Relaxed crystal structures

Na2MnTeO6 (P21/c), relaxed in r2SCAN:
{"group": "P2_1/n", "cell": {"a": 5.246, "b": 5.295, "c": 7.454, "beta": 89.87}, "sites": [["Na", "4e", 0.9914, 0.5393, 0.2494], ["Mn", "2a", 0, 0, 0], ["Te", "2d", 0, 0, 0.5], ["O", "4e", 0.0815, 0.9831, 0.2488], ["O", "4e", 0.7066, 0.7935, 0.0417], ["O", "4e", 0.795, 0.291, 0.0415]]}

Na2VTeO6 (P21/c), relaxed in r2SCAN:
{"group": "P2_1/n", "cell": {"a": 5.301, "b": 5.339, "c": 7.55, "beta": 89.8}, "sites": [["Na", "4e", 0.991, 0.5309, 0.2492], ["V", "2a", 0, 0, 0], ["Te", "2d", 0, 0, 0.5], ["O", "4e", 0.0801, 0.9858, 0.2538], ["O", "4e", 0.7111, 0.7804, 0.0451], ["O", "4e", 0.79, 0.2788, 0.0359]]}

Na2FeTeO6 (P21/c), relaxed in r2SCAN:
{"group": "P2_1/n", "cell": {"a": 5.364, "b": 5.386, "c": 7.384, "beta": 91.13}, "sites": [["Na", "4e", 0.9956, 0.5365, 0.2513], ["Fe", "2a", 0, 0, 0], ["Te", "2d", 0, 0, 0.5], ["O", "4e", 0.0789, 0.9822, 0.2415], ["O", "4e", 0.7, 0.7857, 0.0392], ["O", "4e", 0.7894, 0.2948, 0.0407]]}

Na2FeTeO6 (C2/c), relaxed in r2SCAN:
{"group": "C2/c", "cell": {"a": 5.248, "b": 8.78, "c": 10.512, "beta": 87.72}, "sites": [["Na", "8f", 0.002, 0.3334, 0.5376], ["Fe", "4e", 0, 0.3338, 0.25], ["Te", "4e", 0, -0.0035, 0.25], ["O", "8f", 0.8863, 0.1729, 0.3524], ["O", "8f", 0.8139, 0.8632, 0.3605], ["O", "8f", 0.3082, 0.9757, 0.3481]]}

Na2SnTeO6 (R3), relaxed in r2SCAN:
{"group": "R3", "cell": {"a": 5.341, "c": 15.796}, "sites": [["Na", "3a", 0, 0, 0.36], ["Na", "3a", 0, 0, 0.6385], ["Sn", "3a", 0, 0, 0.1592], ["Te", "3a", 0, 0, 0.8392], ["O", "9b", 0.3408, 0.057, 0.2383], ["O", "9b", 0.6962, 0.972, 0.7639]]}
